Relaxed point defects in YPdAu2 (Pmmn)

Each is one defect in a periodic cell, named by the atoms that it adds and removes. Nearby atoms may have rearranged, and its site needn't be the most stable one. Unless it was free, the lattice is the bulk crystal's, which may come from another functional.

One Y vacancy (Au32Pd16Y15), relaxed in LDA:
63
Lattice="0 11.1112 0 -9.7776 -5.5556 0 0 5.5556 10.4353" pbc="T T T"
Pd -8.555 -4.316 0.734
Y -8.555 1.413 0.772
Y -3.639 1.385 0.792
Y -3.694 6.941 0.792
Pd -8.555 -1.413 0.872
Pd -3.658 -1.392 0.924
Pd -3.676 4.164 0.924
Au -1.149 2.737 1.738
Au -6.18 5.57 1.75
Au -6.184 8.293 1.738
Au -1.153 11.126 1.75
Au -6.115 -0.001 1.76
Au -6.108 2.768 1.776
Au -1.218 5.555 1.76
Au -1.225 8.324 1.776
Au -8.555 -2.819 3.329
Au -8.555 5.542 3.313
Au -8.555 -0.021 3.401
Au -3.661 -0.018 3.444
Au -8.555 2.789 3.413
Au -3.649 2.785 3.446
Au -3.672 5.537 3.444
Au -3.684 8.34 3.446
Pd -6.115 1.383 4.291
Pd -6.111 6.938 4.287
Pd -1.218 6.939 4.291
Pd -1.222 12.493 4.287
Y -6.131 4.166 4.425
Y -1.2 4.156 4.415
Y -6.134 9.711 4.415
Y -1.202 9.722 4.425
Y -8.555 6.92 5.919
Y -8.555 1.39 5.98
Y -3.67 1.386 5.993
Y -3.663 6.942 5.993
Pd -3.665 4.163 6.14
Pd -3.668 9.718 6.14
Pd -8.555 -1.376 6.173
Pd -8.555 4.133 6.209
Au -6.108 2.76 7.002
Au -6.106 5.566 6.991
Au -1.226 5.562 6.988
Au -6.108 8.321 6.979
Au -1.225 8.316 7.002
Au -6.107 11.117 6.988
Au -1.227 11.122 6.991
Au -1.225 13.877 6.979
Au -8.555 8.323 8.612
Au -8.555 0.01 8.668
Au -8.555 2.745 8.737
Au -3.663 2.786 8.676
Au -8.555 5.538 8.664
Au -3.636 5.549 8.675
Au -3.67 8.342 8.676
Au -3.698 11.105 8.675
Pd -6.115 6.96 9.517
Pd -1.218 12.516 9.517
Y -6.107 4.17 9.65
Pd -1.158 6.935 9.571
Y -1.227 9.726 9.65
Pd -6.175 12.491 9.571
Y -6.151 9.726 9.669
Y -1.182 15.282 9.669

One Pd vacancy (Au32Pd15Y16), relaxed in LDA:
63
Lattice="0 11.1112 0 -9.7776 -5.5556 0 0 5.5556 10.4353" pbc="T T T"
Y -8.555 -4.105 0.762
Y -8.555 1.327 0.762
Y -3.667 1.389 0.778
Y -3.667 6.945 0.778
Pd -3.664 -1.389 0.924
Pd -8.555 4.167 0.9
Pd -3.669 4.167 0.924
Au -6.114 0.002 1.778
Au -6.122 2.761 1.761
Au -1.219 2.776 1.778
Au -6.122 5.572 1.761
Au -1.219 5.557 1.778
Au -6.114 8.332 1.778
Au -1.211 8.317 1.761
Au -1.211 11.128 1.761
Au -8.555 -2.754 3.417
Au -8.555 -0.024 3.417
Au -3.656 -0.009 3.444
Au -8.555 2.778 3.406
Au -3.677 2.786 3.444
Au -3.677 5.547 3.444
Au -8.555 5.555 3.406
Au -3.656 8.342 3.444
Pd -6.113 1.387 4.292
Pd -6.113 6.946 4.292
Pd -1.221 6.943 4.292
Pd -1.221 12.502 4.292
Y -6.116 4.167 4.424
Y -1.226 4.167 4.436
Y -6.107 9.722 4.436
Y -1.217 9.722 4.424
Y -8.555 1.375 5.962
Y -3.667 1.389 5.994
Y -3.667 6.945 5.994
Y -8.555 6.958 5.962
Pd -8.555 -1.389 6.14
Pd -8.555 4.167 6.099
Pd -3.669 4.167 6.147
Pd -3.665 9.722 6.147
Au -6.112 2.77 6.979
Au -6.112 5.563 6.979
Au -1.222 5.568 6.995
Au -6.111 8.321 6.995
Au -1.221 8.326 6.979
Au -6.111 11.123 6.995
Au -1.221 11.119 6.979
Au -1.222 13.877 6.995
Au -8.555 2.791 8.614
Au -8.555 5.542 8.614
Au -8.555 -0.004 8.661
Au -3.676 2.788 8.663
Au -3.676 5.546 8.663
Au -8.555 8.338 8.661
Au -3.657 8.343 8.663
Au -3.657 11.101 8.663
Pd -6.118 6.931 9.518
Pd -1.215 6.958 9.518
Pd -6.118 12.514 9.518
Pd -1.215 12.486 9.518
Y -6.13 4.167 9.662
Y -6.111 9.722 9.653
Y -1.203 9.722 9.662
Y -1.222 15.278 9.653

One Au vacancy (Au31Pd16Y16), relaxed in LDA:
63
Lattice="0 11.1112 0 -9.7776 -5.5556 0 0 5.5556 10.4353" pbc="T T T"
Y -8.555 1.388 0.78
Y -3.673 1.377 0.773
Y -3.66 6.933 0.773
Y -8.555 -4.101 0.863
Pd -3.65 -1.393 0.911
Pd -8.555 4.187 0.934
Pd -3.683 4.163 0.911
Pd -8.555 -1.388 1.026
Au -6.13 -0.001 1.781
Au -6.114 2.762 1.778
Au -1.246 2.765 1.774
Au -6.118 5.568 1.792
Au -1.203 5.555 1.781
Au -6.088 8.32 1.774
Au -1.219 8.318 1.778
Au -1.215 11.123 1.792
Au -3.705 -0.041 3.443
Au -8.555 2.783 3.447
Au -3.663 2.767 3.439
Au -3.628 5.515 3.443
Au -8.555 5.575 3.446
Au -3.67 8.323 3.439
Au -8.555 -0.049 3.471
Pd -6.116 1.371 4.301
Pd -6.106 6.933 4.284
Pd -1.217 6.927 4.301
Pd -1.227 12.488 4.284
Y -1.147 4.122 4.416
Y -6.114 4.159 4.439
Y -6.186 9.677 4.416
Y -1.219 9.715 4.439
Y -8.555 6.992 5.916
Y -8.555 1.408 6.006
Y -3.668 1.383 5.986
Y -3.665 6.939 5.986
Pd -3.645 4.163 6.117
Pd -3.688 9.719 6.117
Pd -8.555 -1.353 6.221
Pd -8.555 4.185 6.154
Au -6.105 2.774 6.997
Au -6.119 5.57 6.984
Au -1.22 5.564 6.982
Au -6.119 8.321 6.983
Au -1.228 8.33 6.997
Au -6.113 11.119 6.982
Au -1.214 11.126 6.984
Au -1.214 13.877 6.983
Au -3.668 5.543 8.648
Au -8.555 5.577 8.625
Au -3.665 11.099 8.648
Au -8.555 0.028 8.729
Au -8.555 2.81 8.692
Au -3.669 2.787 8.655
Au -3.664 8.343 8.655
Au -8.555 8.356 8.664
Pd -6.112 6.95 9.51
Pd -1.219 6.949 9.51
Pd -6.115 12.504 9.51
Pd -1.221 12.505 9.51
Y -6.121 4.178 9.665
Y -6.111 9.726 9.662
Y -1.212 9.734 9.665
Y -1.223 15.281 9.662
